Relaxed structures from a DFT study of an adlayer of SiH on Ni(111)

They can include metastable forms and reference structures, such as a clean host or a free molecule. Learned potentials proposed many of the starting structures, and made any amorphous part.

A slab (H12Ni64Si12, net moment 32.3 μB), relaxed in rev-vdW-DF2 with the first 32 atoms held:
88
Lattice="9.8909 0 0 -4.9455 8.5658 0 0 0 22.5" pbc="T T F"
Ni 0 0 6
Ni 2.473 0 6
Ni 4.946 0 6
Ni 7.418 0 6
Ni -1.236 2.141 6
Ni 1.236 2.141 6
Ni 3.709 2.141 6
Ni 6.182 2.141 6
Ni -2.473 4.283 6
Ni 0 4.283 6
Ni 2.473 4.283 6
Ni 4.946 4.283 6
Ni -3.709 6.424 6
Ni -1.236 6.424 6
Ni 1.236 6.424 6
Ni 3.709 6.424 6
Ni 0 1.428 8.019
Ni 2.473 1.428 8.019
Ni 4.946 1.428 8.019
Ni 7.418 1.428 8.019
Ni -1.236 3.569 8.019
Ni 1.236 3.569 8.019
Ni 3.709 3.569 8.019
Ni 6.182 3.569 8.019
Ni -2.473 5.71 8.019
Ni 0 5.71 8.019
Ni 2.473 5.71 8.019
Ni 4.946 5.71 8.019
Ni -3.709 7.852 8.019
Ni -1.236 7.852 8.019
Ni 1.236 7.852 8.019
Ni 3.709 7.852 8.019
Ni 3.733 0.7 9.993
Ni 8.668 0.706 10.003
Ni 0.019 2.845 10.014
Ni 4.965 2.844 9.989
Ni 1.25 4.988 10.004
Ni 6.206 4.983 9.993
Ni -2.454 7.127 9.989
Ni 2.491 7.127 10.013
Ni 1.217 0.722 10.07
Ni 6.17 0.72 10.077
Ni 2.456 2.868 10.069
Ni 7.407 2.862 10.078
Ni -1.247 5.003 10.078
Ni 3.689 5.005 10.069
Ni -0.011 7.145 10.078
Ni 4.928 7.151 10.069
Ni 3.757 2.112 11.92
Ni 4.995 4.256 11.92
Ni -3.661 6.396 11.92
Ni -2.423 8.539 11.921
Ni -1.196 2.116 11.976
Ni 0.042 4.261 11.977
Ni 1.276 6.398 11.976
Ni 2.515 8.544 11.976
Ni 1.278 2.118 12.287
Ni 6.215 2.123 12.282
Ni 2.558 4.234 12.333
Ni -2.461 4.276 12.345
Ni -1.204 6.406 12.282
Ni 3.75 6.4 12.287
Ni -4.86 8.517 12.33
Ni 0.012 8.558 12.345
Si 8.454 0.829 13.729
Si -0.918 3.385 13.731
Si 1.036 5.112 13.729
Si 1.556 7.667 13.731
Si 1.485 0.597 14.016
Si 4.804 1.536 14.018
Si 2.7 2.698 14.018
Si 6.017 3.637 14.018
Si 3.96 4.879 14.018
Si -2.616 5.819 14.018
Si 5.171 6.981 14.016
Si -1.402 7.921 14.018
H 8.372 0.877 15.222
H -0.87 3.357 15.226
H 0.954 5.158 15.223
H 1.603 7.639 15.226
H 0.971 0.845 15.414
H 5.273 1.218 15.417
H 2.228 3.017 15.416
H 6.528 3.389 15.417
H 3.448 5.126 15.416
H -2.148 5.501 15.417
H 4.699 7.302 15.414
H -0.891 7.673 15.416

A slab (H13Ni64Si13, net moment 31.5 μB), relaxed in rev-vdW-DF2 with the first 32 atoms held:
90
Lattice="9.8909 0 0 -4.9455 8.5658 0 0 0 22.5" pbc="T T F"
Ni 0 0 6
Ni 2.473 0 6
Ni 4.946 0 6
Ni 7.418 0 6
Ni -1.236 2.141 6
Ni 1.236 2.141 6
Ni 3.709 2.141 6
Ni 6.182 2.141 6
Ni -2.473 4.283 6
Ni 0 4.283 6
Ni 2.473 4.283 6
Ni 4.946 4.283 6
Ni -3.709 6.424 6
Ni -1.236 6.424 6
Ni 1.236 6.424 6
Ni 3.709 6.424 6
Ni 0 1.428 8.019
Ni 2.473 1.428 8.019
Ni 4.946 1.428 8.019
Ni 7.418 1.428 8.019
Ni -1.236 3.569 8.019
Ni 1.236 3.569 8.019
Ni 3.709 3.569 8.019
Ni 6.182 3.569 8.019
Ni -2.473 5.71 8.019
Ni 0 5.71 8.019
Ni 2.473 5.71 8.019
Ni 4.946 5.71 8.019
Ni -3.709 7.852 8.019
Ni -1.236 7.852 8.019
Ni 1.236 7.852 8.019
Ni 3.709 7.852 8.019
Ni 3.717 0.702 10.024
Ni 8.673 0.696 10.006
Ni 0.025 2.848 10.006
Ni 2.465 2.853 10.05
Ni 4.963 2.856 10.033
Ni -1.252 4.994 10.05
Ni 1.255 4.988 9.995
Ni 6.19 4.981 10.033
Ni -2.459 7.136 10.025
Ni -0.009 7.143 10.035
Ni 2.489 7.126 9.995
Ni 4.943 7.146 10.049
Ni 1.234 0.715 10.099
Ni 6.176 0.729 10.05
Ni 7.404 2.863 10.055
Ni 3.717 4.992 10.057
Ni -1.205 2.124 11.914
Ni 1.255 6.413 11.938
Ni 3.728 2.13 11.978
Ni 0.042 4.296 11.971
Ni -3.69 6.414 11.978
Ni 2.482 8.523 11.972
Ni 2.476 4.271 12.146
Ni 4.923 4.296 12.1
Ni 3.72 6.426 12.146
Ni -2.417 8.533 12.097
Ni -1.215 6.405 12.156
Ni 0.027 8.556 12.156
Ni 6.251 2.085 12.291
Ni 1.219 2.173 12.302
Ni -2.391 4.25 12.29
Ni 4.908 8.565 12.303
Si 2.697 1.395 13.771
Si 4.78 2.855 13.766
Si 6.1 5.141 13.766
Si -3.57 7.675 13.771
Si 6.311 0.413 13.964
Si -0.187 1.537 13.958
Si 7.659 2.717 13.956
Si 1.155 3.865 13.976
Si -0.915 5.031 13.964
Si 3.103 5.346 13.993
Si -0.554 7.456 14.008
Si 3.412 7.771 13.976
Si 1.274 6.403 15.057
H 2.668 1.367 15.268
H 4.806 2.884 15.263
H 3.784 4.952 15.274
H 6.087 5.103 15.263
H -3.56 7.712 15.268
H -1.257 7.862 15.274
H 5.988 0.852 15.373
H 0.227 1.294 15.386
H 7.236 2.959 15.381
H 1.47 3.391 15.375
H -1.45 5.093 15.375
H 3.982 7.735 15.373
H 1.278 6.395 16.566

A slab (H13Ni64Si13, net moment 30.7 μB), relaxed in rev-vdW-DF2 with the first 32 atoms held:
90
Lattice="9.8909 0 0 -4.9455 8.5658 0 0 0 22.5" pbc="T T F"
Ni 0 0 6
Ni 2.473 0 6
Ni 4.946 0 6
Ni 7.418 0 6
Ni -1.236 2.141 6
Ni 1.236 2.141 6
Ni 3.709 2.141 6
Ni 6.182 2.141 6
Ni -2.473 4.283 6
Ni 0 4.283 6
Ni 2.473 4.283 6
Ni 4.946 4.283 6
Ni -3.709 6.424 6
Ni -1.236 6.424 6
Ni 1.236 6.424 6
Ni 3.709 6.424 6
Ni 0 1.428 8.019
Ni 2.473 1.428 8.019
Ni 4.946 1.428 8.019
Ni 7.418 1.428 8.019
Ni -1.236 3.569 8.019
Ni 1.236 3.569 8.019
Ni 3.709 3.569 8.019
Ni 6.182 3.569 8.019
Ni -2.473 5.71 8.019
Ni 0 5.71 8.019
Ni 2.473 5.71 8.019
Ni 4.946 5.71 8.019
Ni -3.709 7.852 8.019
Ni -1.236 7.852 8.019
Ni 1.236 7.852 8.019
Ni 3.709 7.852 8.019
Ni 1.224 0.711 10.035
Ni 3.73 0.702 9.99
Ni 6.171 0.701 9.993
Ni 8.678 0.71 10.029
Ni 0.007 2.851 10.044
Ni 2.469 2.867 10.035
Ni 4.952 2.876 10.004
Ni 7.432 2.868 10.032
Ni -1.24 4.979 10.032
Ni 1.251 4.978 10.029
Ni -2.487 7.122 10.004
Ni 2.501 7.122 10.002
Ni 0.006 7.154 9.993
Ni 3.715 4.994 10.112
Ni 6.187 4.994 10.108
Ni 4.951 7.134 10.112
Ni 2.508 0.01 11.949
Ni 7.411 0.009 11.947
Ni 3.718 2.106 11.948
Ni 1.225 6.426 11.946
Ni 6.203 2.103 11.955
Ni -1.192 6.425 11.956
Ni 1.272 2.12 12.112
Ni 8.65 2.123 12.087
Ni 0.015 4.295 12.087
Ni 4.96 4.227 12.221
Ni -3.654 6.441 12.219
Ni 3.677 6.442 12.24
Ni 0.015 0.014 12.281
Ni -2.436 4.262 12.278
Ni 2.469 4.262 12.281
Ni 0.014 8.558 12.283
Si 3.559 0.801 13.835
Si 6.359 0.797 13.838
Si 0.018 6.944 13.838
Si 3.72 3.244 13.883
Si 6.203 3.25 13.883
Si 4.966 5.7 13.868
Si -2.187 5.854 13.882
Si 2.2 5.852 13.891
Si -3.424 8.007 13.882
Si 3.449 8.016 13.892
Si -0.002 1.481 13.981
Si -1.168 3.531 13.979
Si 1.192 3.541 13.98
H 3.709 0.711 15.333
H 6.189 0.729 15.336
H -0.01 7.123 15.336
H 6.242 3.548 15.354
H 3.674 3.558 15.352
H -2.422 5.674 15.354
H 2.468 5.674 15.359
H 4.956 5.705 15.359
H -3.713 7.893 15.352
H 3.736 7.873 15.36
H 0.044 1.27 15.472
H -1.357 3.646 15.471
H 1.396 3.607 15.472

A slab (H14Ni64Si14, net moment 29.2 μB), relaxed in rev-vdW-DF2 with the first 32 atoms held:
92
Lattice="9.8909 0 0 -4.9455 8.5658 0 0 0 22.5" pbc="T T F"
Ni 0 0 6
Ni 2.473 0 6
Ni 4.946 0 6
Ni 7.418 0 6
Ni -1.236 2.141 6
Ni 1.236 2.141 6
Ni 3.709 2.141 6
Ni 6.182 2.141 6
Ni -2.473 4.283 6
Ni 0 4.283 6
Ni 2.473 4.283 6
Ni 4.946 4.283 6
Ni -3.709 6.424 6
Ni -1.236 6.424 6
Ni 1.236 6.424 6
Ni 3.709 6.424 6
Ni 0 1.428 8.019
Ni 2.473 1.428 8.019
Ni 4.946 1.428 8.019
Ni 7.418 1.428 8.019
Ni -1.236 3.569 8.019
Ni 1.236 3.569 8.019
Ni 3.709 3.569 8.019
Ni 6.182 3.569 8.019
Ni -2.473 5.71 8.019
Ni 0 5.71 8.019
Ni 2.473 5.71 8.019
Ni 4.946 5.71 8.019
Ni -3.709 7.852 8.019
Ni -1.236 7.852 8.019
Ni 1.236 7.852 8.019
Ni 3.709 7.852 8.019
Ni 1.257 0.723 10.037
Ni 6.174 0.719 10.034
Ni 8.66 0.723 10.013
Ni 0.001 2.833 10.042
Ni 7.43 2.834 10.038
Ni -1.235 4.997 9.959
Ni 1.256 5.007 10.042
Ni 3.712 4.974 10.038
Ni 6.173 5.008 10.034
Ni -2.487 7.139 10.034
Ni 0.024 7.137 10.037
Ni 2.467 7.129 10.013
Ni 4.957 7.131 10.01
Ni 3.716 0.709 10.066
Ni 2.478 2.852 10.076
Ni 4.953 2.851 10.068
Ni -2.45 4.287 11.966
Ni -0.017 4.293 11.954
Ni -1.228 6.406 11.972
Ni 3.716 6.447 11.99
Ni 2.519 8.539 11.991
Ni 4.929 8.548 11.99
Ni 4.972 4.322 12.145
Ni -2.496 8.522 12.139
Ni 0.057 8.524 12.14
Ni 1.206 2.128 12.183
Ni 3.722 2.134 12.17
Ni 6.243 2.113 12.15
Ni 2.467 4.316 12.179
Ni -3.707 6.422 12.244
Ni -1.222 2.133 12.277
Ni 1.251 6.415 12.278
Si -1.234 4.996 13.675
Si 0.998 3.706 13.768
Si 6.404 3.67 13.769
Si -1.213 7.623 13.771
Si 2.461 1.372 13.917
Si 5.002 1.385 13.925
Si 3.744 3.607 13.913
Si -0.053 1.276 14.022
Si 7.5 1.281 14.02
Si 2.577 5.831 14.023
Si 4.888 5.823 14.003
Si -3.837 7.843 14.003
Si 1.405 7.852 14.022
Si 3.726 7.842 15.075
H -1.248 5.008 15.175
H 0.983 3.714 15.258
H 6.488 3.72 15.256
H -1.215 7.493 15.256
H 4.948 1.447 15.426
H 2.479 1.478 15.415
H 0.007 1.871 15.412
H 7.452 1.883 15.406
H 3.685 3.535 15.411
H 2.09 5.481 15.412
H 5.393 5.478 15.387
H -3.284 7.576 15.386
H 0.856 7.588 15.406
H 3.739 7.836 16.59

A slab (H14Ni64Si14, net moment 30.5 μB), relaxed in rev-vdW-DF2 with the first 32 atoms held:
92
Lattice="9.8909 0 0 -4.9455 8.5658 0 0 0 22.5" pbc="T T F"
Ni 0 0 6
Ni 2.473 0 6
Ni 4.946 0 6
Ni 7.418 0 6
Ni -1.236 2.141 6
Ni 1.236 2.141 6
Ni 3.709 2.141 6
Ni 6.182 2.141 6
Ni -2.473 4.283 6
Ni 0 4.283 6
Ni 2.473 4.283 6
Ni 4.946 4.283 6
Ni -3.709 6.424 6
Ni -1.236 6.424 6
Ni 1.236 6.424 6
Ni 3.709 6.424 6
Ni 0 1.428 8.019
Ni 2.473 1.428 8.019
Ni 4.946 1.428 8.019
Ni 7.418 1.428 8.019
Ni -1.236 3.569 8.019
Ni 1.236 3.569 8.019
Ni 3.709 3.569 8.019
Ni 6.182 3.569 8.019
Ni -2.473 5.71 8.019
Ni 0 5.71 8.019
Ni 2.473 5.71 8.019
Ni 4.946 5.71 8.019
Ni -3.709 7.852 8.019
Ni -1.236 7.852 8.019
Ni 1.236 7.852 8.019
Ni 3.709 7.852 8.019
Ni 1.256 0.717 10.046
Ni 3.697 0.697 10.007
Ni 6.208 0.699 10.01
Ni 8.651 0.714 10.036
Ni 2.465 2.86 10.025
Ni 4.954 2.875 10.007
Ni 7.437 2.861 10.019
Ni 3.716 4.978 10.046
Ni 6.183 4.983 10.042
Ni -2.461 7.144 10.042
Ni 0.005 7.119 10.019
Ni 2.471 7.141 10.036
Ni 4.95 7.136 9.972
Ni 0.008 2.85 10.071
Ni -1.232 4.994 10.066
Ni 1.245 4.992 10.07
Ni 4.956 0.005 11.97
Ni 3.743 2.122 11.952
Ni 6.182 2.13 11.969
Ni 3.75 6.436 11.987
Ni 6.151 6.442 11.989
Ni 4.956 8.525 11.987
Ni 8.651 2.088 12.134
Ni 7.378 4.302 12.14
Ni -1.274 6.45 12.139
Ni 1.281 6.454 12.133
Ni 1.257 2.097 12.174
Ni 0.007 4.279 12.168
Ni 2.521 4.288 12.174
Ni 2.487 0.002 12.284
Ni 4.951 4.271 12.283
Ni 2.48 8.562 12.253
Si 4.96 1.419 13.667
Si 2.722 2.712 13.763
Si 7.227 2.749 13.768
Si -0.004 7.355 13.767
Si -0.022 2.808 13.915
Si -1.277 5.021 13.927
Si 1.266 5.04 13.915
Si 1.15 0.584 14.015
Si 8.728 0.592 14.002
Si 3.778 5.136 14.015
Si 6.12 5.13 14.018
Si -2.619 7.125 14.019
Si 2.615 7.135 14.002
Si 4.949 7.136 15.07
H 4.972 1.412 15.165
H 2.75 2.695 15.252
H 7.113 2.682 15.252
H -0.004 7.493 15.251
H 1.622 0.932 15.409
H 8.238 0.931 15.392
H 0.047 2.883 15.413
H 6.165 4.537 15.408
H 3.712 4.553 15.408
H 1.237 4.942 15.414
H -1.213 4.982 15.428
H -2.084 7.382 15.409
H 2.077 7.39 15.392
H 4.938 7.142 16.586

A slab (H14Ni64Si14, net moment 28.5 μB), relaxed in rev-vdW-DF2 with the first 32 atoms held:
92
Lattice="9.8909 0 0 -4.9455 8.5658 0 0 0 22.5" pbc="T T F"
Ni 0 0 6
Ni 2.473 0 6
Ni 4.946 0 6
Ni 7.418 0 6
Ni -1.236 2.141 6
Ni 1.236 2.141 6
Ni 3.709 2.141 6
Ni 6.182 2.141 6
Ni -2.473 4.283 6
Ni 0 4.283 6
Ni 2.473 4.283 6
Ni 4.946 4.283 6
Ni -3.709 6.424 6
Ni -1.236 6.424 6
Ni 1.236 6.424 6
Ni 3.709 6.424 6
Ni 0 1.428 8.019
Ni 2.473 1.428 8.019
Ni 4.946 1.428 8.019
Ni 7.418 1.428 8.019
Ni -1.236 3.569 8.019
Ni 1.236 3.569 8.019
Ni 3.709 3.569 8.019
Ni 6.182 3.569 8.019
Ni -2.473 5.71 8.019
Ni 0 5.71 8.019
Ni 2.473 5.71 8.019
Ni 4.946 5.71 8.019
Ni -3.709 7.852 8.019
Ni -1.236 7.852 8.019
Ni 1.236 7.852 8.019
Ni 3.709 7.852 8.019
Ni 1.237 0.725 10.015
Ni 3.728 0.718 10.024
Ni 6.187 0.706 10.042
Ni 8.652 0.715 10.036
Ni 0.009 2.844 10.045
Ni 4.945 2.855 10.042
Ni 7.428 2.855 10.042
Ni -1.233 4.994 10.022
Ni 1.247 4.991 10.025
Ni 6.187 4.978 10.024
Ni -2.468 7.135 9.981
Ni 0.004 7.137 10.022
Ni 2.487 7.136 10.045
Ni 4.936 7.132 10.015
Ni 2.474 2.855 10.059
Ni 3.71 4.996 10.059
Ni 0 4.309 12.037
Ni 1.213 6.411 12.036
Ni -3.68 6.451 11.975
Ni -4.894 8.536 12.041
Ni -2.481 8.527 11.975
Ni -1.212 2.124 12.132
Ni 3.712 2.105 12.125
Ni 6.201 2.131 12.086
Ni 4.979 4.297 12.124
Ni -1.221 6.415 12.058
Ni 2.5 8.555 12.132
Ni 1.257 2.114 12.2
Ni -2.454 4.283 12.152
Ni 2.496 4.269 12.158
Ni 3.743 6.419 12.201
Ni 0.011 8.55 12.152
Si 2.455 1.218 13.907
Si 0.042 1.313 13.936
Si 7.444 1.415 13.948
Si 3.77 3.534 13.903
Si -1.178 3.637 13.889
Si 1.146 3.684 13.887
Si 2.326 5.73 13.887
Si -2.457 5.8 13.866
Si 5.12 5.829 13.907
Si -1.306 7.795 13.865
Si 1.208 7.766 13.887
Si 3.828 7.872 13.934
Si 4.956 1.44 13.972
Si 6.177 3.554 13.974
H -2.126 5.587 15.324
H -0.96 7.618 15.324
H 0.091 1.519 15.427
H 2.38 1.467 15.389
H 1.341 3.487 15.363
H -1.246 3.594 15.388
H 3.584 3.641 15.384
H 2.596 5.659 15.363
H 4.865 5.778 15.389
H 3.676 7.726 15.425
H 1.208 7.849 15.386
H 4.902 1.277 15.469
H 7.489 1.386 15.451
H 6.289 3.682 15.471

A slab (H14Ni64Si14, net moment 30.6 μB), relaxed in rev-vdW-DF2 with the first 32 atoms held:
92
Lattice="9.8909 0 0 -4.9455 8.5658 0 0 0 22.5" pbc="T T F"
Ni 0 0 6
Ni 2.473 0 6
Ni 4.946 0 6
Ni 7.418 0 6
Ni -1.236 2.141 6
Ni 1.236 2.141 6
Ni 3.709 2.141 6
Ni 6.182 2.141 6
Ni -2.473 4.283 6
Ni 0 4.283 6
Ni 2.473 4.283 6
Ni 4.946 4.283 6
Ni -3.709 6.424 6
Ni -1.236 6.424 6
Ni 1.236 6.424 6
Ni 3.709 6.424 6
Ni 0 1.428 8.019
Ni 2.473 1.428 8.019
Ni 4.946 1.428 8.019
Ni 7.418 1.428 8.019
Ni -1.236 3.569 8.019
Ni 1.236 3.569 8.019
Ni 3.709 3.569 8.019
Ni 6.182 3.569 8.019
Ni -2.473 5.71 8.019
Ni 0 5.71 8.019
Ni 2.473 5.71 8.019
Ni 4.946 5.71 8.019
Ni -3.709 7.852 8.019
Ni -1.236 7.852 8.019
Ni 1.236 7.852 8.019
Ni 3.709 7.852 8.019
Ni 1.238 0.717 10.043
Ni 3.71 0.706 9.973
Ni 6.201 0.709 10.01
Ni 8.666 0.699 10.028
Ni 7.424 2.85 10.006
Ni 0.017 2.855 10.05
Ni 2.466 2.853 10.025
Ni 4.958 2.86 10.008
Ni 1.243 4.992 10.047
Ni 3.717 4.989 10.045
Ni 6.183 5 10.026
Ni -2.461 7.126 10.041
Ni 0.002 7.122 10.022
Ni 2.479 7.136 10.043
Ni 4.958 7.137 10.041
Ni -1.222 4.999 10.05
Ni 2.525 0.018 12.025
Ni 4.93 0.024 11.967
Ni 3.73 2.098 11.964
Ni 8.624 2.141 12.018
Ni 7.413 4.238 12.024
Ni 0.022 0.003 12.134
Ni 6.198 2.139 12.06
Ni 2.49 4.247 12.121
Ni 4.947 4.266 12.139
Ni -3.681 6.418 12.122
Ni 1.226 6.444 12.105
Ni 3.72 6.419 12.099
Ni 2.472 8.559 12.147
Ni 1.251 2.134 12.211
Ni 0.016 4.281 12.161
Ni -1.22 6.427 12.21
Si 1.357 0.678 13.932
Si 6.108 0.761 13.872
Si 8.603 0.796 13.872
Si 2.644 2.715 13.906
Si 4.951 2.748 13.863
Si -0.179 2.825 13.895
Si -1.347 4.856 13.896
Si 6.228 4.895 13.874
Si 1.276 5.025 13.897
Si 4.977 7.131 13.921
Si -2.431 7.246 13.929
Si -0.023 7.345 13.911
Si 3.685 4.987 13.963
Si 2.455 7.111 13.963
H 6.486 0.959 15.322
H 5.283 2.969 15.321
H 8.656 0.652 15.365
H 1.158 0.823 15.417
H 2.376 2.79 15.384
H 0.128 2.88 15.364
H 1.087 4.896 15.375
H 6.15 4.991 15.37
H -1.149 5.083 15.368
H -2.4 7.012 15.416
H -0.109 7.08 15.39
H 4.98 7.153 15.423
H 3.804 4.897 15.461
H 2.452 7.275 15.46

A slab (H16Ni64Si16, net moment 27.1 μB), relaxed in rev-vdW-DF2 with the first 32 atoms held:
96
Lattice="9.8909 0 0 -4.9455 8.5658 0 0 0 22.5" pbc="T T F"
Ni 0 0 6
Ni 2.473 0 6
Ni 4.946 0 6
Ni 7.418 0 6
Ni -1.236 2.141 6
Ni 1.236 2.141 6
Ni 3.709 2.141 6
Ni 6.182 2.141 6
Ni -2.473 4.283 6
Ni 0 4.283 6
Ni 2.473 4.283 6
Ni 4.946 4.283 6
Ni -3.709 6.424 6
Ni -1.236 6.424 6
Ni 1.236 6.424 6
Ni 3.709 6.424 6
Ni 0 1.428 8.019
Ni 2.473 1.428 8.019
Ni 4.946 1.428 8.019
Ni 7.418 1.428 8.019
Ni -1.236 3.569 8.019
Ni 1.236 3.569 8.019
Ni 3.709 3.569 8.019
Ni 6.182 3.569 8.019
Ni -2.473 5.71 8.019
Ni 0 5.71 8.019
Ni 2.473 5.71 8.019
Ni 4.946 5.71 8.019
Ni -3.709 7.852 8.019
Ni -1.236 7.852 8.019
Ni 1.236 7.852 8.019
Ni 3.709 7.852 8.019
Ni 1.241 0.711 10.028
Ni 3.714 0.711 10.028
Ni 6.186 0.711 10.028
Ni 8.659 0.711 10.028
Ni 0.005 2.852 10.028
Ni 2.478 2.852 10.028
Ni 4.95 2.852 10.028
Ni 7.423 2.852 10.028
Ni -1.231 4.994 10.027
Ni 1.241 4.994 10.028
Ni 3.714 4.994 10.028
Ni 6.187 4.994 10.028
Ni -2.468 7.136 10.028
Ni 0.005 7.136 10.028
Ni 2.477 7.135 10.028
Ni 4.95 7.135 10.028
Ni -1.219 2.131 12.1
Ni 1.253 2.131 12.099
Ni 3.726 2.132 12.101
Ni 6.199 2.131 12.099
Ni -2.455 4.273 12.1
Ni 0.018 4.273 12.101
Ni 2.49 4.273 12.1
Ni 4.963 4.273 12.101
Ni -3.692 6.414 12.101
Ni -1.22 6.414 12.098
Ni 1.253 6.414 12.101
Ni 3.726 6.414 12.1
Ni -4.928 8.556 12.101
Ni -2.455 8.556 12.101
Ni 0.017 8.556 12.101
Ni 2.49 8.556 12.101
Si 0.012 1.42 13.947
Si 2.485 1.422 13.946
Si 4.958 1.421 13.945
Si 7.43 1.42 13.947
Si -1.226 3.563 13.945
Si 1.249 3.561 13.946
Si 3.721 3.562 13.947
Si 6.194 3.562 13.946
Si -2.461 5.705 13.946
Si 0.011 5.703 13.947
Si 2.484 5.703 13.946
Si 4.957 5.704 13.946
Si -3.697 7.846 13.946
Si -1.223 7.844 13.946
Si 1.248 7.845 13.946
Si 3.721 7.845 13.946
H 0.005 1.425 15.454
H 2.482 1.422 15.453
H 4.951 1.423 15.453
H 7.426 1.424 15.454
H -1.229 3.565 15.452
H 1.242 3.565 15.454
H 3.717 3.565 15.454
H 6.188 3.566 15.453
H -2.467 5.707 15.453
H 0.009 5.705 15.455
H 2.48 5.706 15.453
H 4.953 5.707 15.454
H -3.701 7.848 15.454
H -1.23 7.85 15.454
H 1.244 7.847 15.454
H 3.716 7.847 15.453

A slab (H16Ni64Si16, net moment 30 μB), relaxed in rev-vdW-DF2 with the first 32 atoms held:
96
Lattice="9.8909 0 0 -4.9455 8.5658 0 0 0 22.5" pbc="T T F"
Ni 0 0 6
Ni 2.473 0 6
Ni 4.946 0 6
Ni 7.418 0 6
Ni -1.236 2.141 6
Ni 1.236 2.141 6
Ni 3.709 2.141 6
Ni 6.182 2.141 6
Ni -2.473 4.283 6
Ni 0 4.283 6
Ni 2.473 4.283 6
Ni 4.946 4.283 6
Ni -3.709 6.424 6
Ni -1.236 6.424 6
Ni 1.236 6.424 6
Ni 3.709 6.424 6
Ni 0 1.428 8.019
Ni 2.473 1.428 8.019
Ni 4.946 1.428 8.019
Ni 7.418 1.428 8.019
Ni -1.236 3.569 8.019
Ni 1.236 3.569 8.019
Ni 3.709 3.569 8.019
Ni 6.182 3.569 8.019
Ni -2.473 5.71 8.019
Ni 0 5.71 8.019
Ni 2.473 5.71 8.019
Ni 4.946 5.71 8.019
Ni -3.709 7.852 8.019
Ni -1.236 7.852 8.019
Ni 1.236 7.852 8.019
Ni 3.709 7.852 8.019
Ni 1.242 0.711 10.026
Ni 3.714 0.711 10.026
Ni 6.187 0.711 10.026
Ni 8.66 0.711 10.026
Ni 0.005 2.852 10.026
Ni 2.478 2.852 10.026
Ni 4.951 2.852 10.026
Ni 7.423 2.852 10.026
Ni -1.231 4.994 10.026
Ni 1.242 4.994 10.026
Ni 3.715 4.994 10.026
Ni 6.187 4.994 10.026
Ni -2.467 7.135 10.026
Ni 0.005 7.135 10.026
Ni 2.478 7.135 10.026
Ni 4.951 7.135 10.026
Ni -1.228 2.137 12.097
Ni 1.245 2.137 12.094
Ni 3.717 2.137 12.097
Ni 6.19 2.136 12.096
Ni -2.465 4.278 12.095
Ni 0.009 4.278 12.096
Ni 2.481 4.278 12.095
Ni 4.953 4.278 12.096
Ni -3.701 6.419 12.096
Ni -1.228 6.42 12.096
Ni 1.245 6.419 12.096
Ni 3.717 6.419 12.095
Ni -4.937 8.561 12.096
Ni -2.465 8.561 12.097
Ni 0.008 8.561 12.095
Ni 2.481 8.561 12.096
Si 1.245 0.709 13.941
Si 3.718 0.709 13.942
Si 6.191 0.708 13.943
Si 8.663 0.709 13.944
Si 7.427 2.85 13.943
Si 0.01 2.851 13.945
Si 2.481 2.851 13.944
Si 4.954 2.85 13.943
Si -1.227 4.992 13.942
Si 1.246 4.991 13.947
Si 3.717 4.992 13.945
Si 6.19 4.992 13.944
Si -2.464 7.133 13.942
Si 0.01 7.133 13.943
Si 2.481 7.133 13.946
Si 4.954 7.133 13.943
H 1.246 0.707 15.449
H 3.717 0.708 15.45
H 6.191 0.71 15.451
H 8.665 0.709 15.451
H 0.008 2.849 15.453
H 2.483 2.847 15.452
H 4.955 2.849 15.451
H 7.427 2.85 15.45
H -1.228 4.992 15.45
H 1.244 4.992 15.455
H 3.72 4.991 15.453
H 6.191 4.991 15.451
H -2.463 7.133 15.45
H 0.007 7.133 15.451
H 2.483 7.134 15.454
H 4.956 7.133 15.45
